Crystal record: La6TiVO12 (P-62m)

La6TiVO12 was built from Y3TiO6 (P-62m; itself a randomly generated crystal) by replacing Y by La, then replacing 50% of the Ti by V in an ordered pattern.

Method
We optimised the atoms and lattice with plane-wave r2SCAN in VASP, keeping the symmetry. We then ran LAK (VASP) on the result. For comparison we relaxed it with PBEsol (VASP) and the machine-learned potential PET-OMat-S.

Computing times, on virtual CPUs of a shared Intel Xeon server
Method | k-points | One run
r2SCAN (VASP) | 5×5×4 | 10 min on 16 CPUs
PBEsol (VASP) | 5×5×4 | 6.1 min on 16 CPUs
LAK (VASP) | 5×5×4 | 16 min on 16 CPUs
HSEsol (VASP) | 3×3×2 | 39 min on 16 CPUs
PET-OMat-S | n/a | under 1 s on 1 CPU
One run is the wall time to compute the 20-atom cell from scratch, at fixed geometry with those k-points, plus any analysis of its bands, orbitals and charges, which differs between methods.

The density of states is a broadened average over interpolated bands, and can be 20% or more from the value at the Fermi level itself. The spins were started parallel, and another order may lie lower.

Properties
Formation energy (eV/atom): r2SCAN gives −3.358, PBEsol gives −3.116
Spin moment per atom (μB): r2SCAN gives 0.12, PBEsol gives 0.12, LAK gives 0.10
Volume per atom (Å³): r2SCAN gives 20.21, PBEsol gives 19.75, PET-OMat-S gives 20.42
Density of states within 0.4 eV of E_F (states/eV per atom): r2SCAN gives 0.42, PBEsol gives 0.52, LAK gives 0.51

It has no band gap in r2SCAN. r2SCAN in the program GPAW has no result, as it didn't converge within the allowed steps. LDA+U in the program GPAW has no result, as it didn't converge within the allowed steps.

Stability
At 0 K, PET-OMat-S finds it unstable, with imaginary vibration at the zone centre (down to 169i cm⁻¹).

Structure
Hexagonal, P-62m (No. 189), with a = 7.270 Å, c = 8.830 Å
O 4h (1/3, 2/3, 0.249), 3f (0, 0.7439, 0), 3g (0, 0.7454, 1/2), 2e (0, 0, 0.258)
V 1a (0, 0, 0)
Ti 1b (0, 0, 1/2)
La 6i (0, 0.6415, 0.248)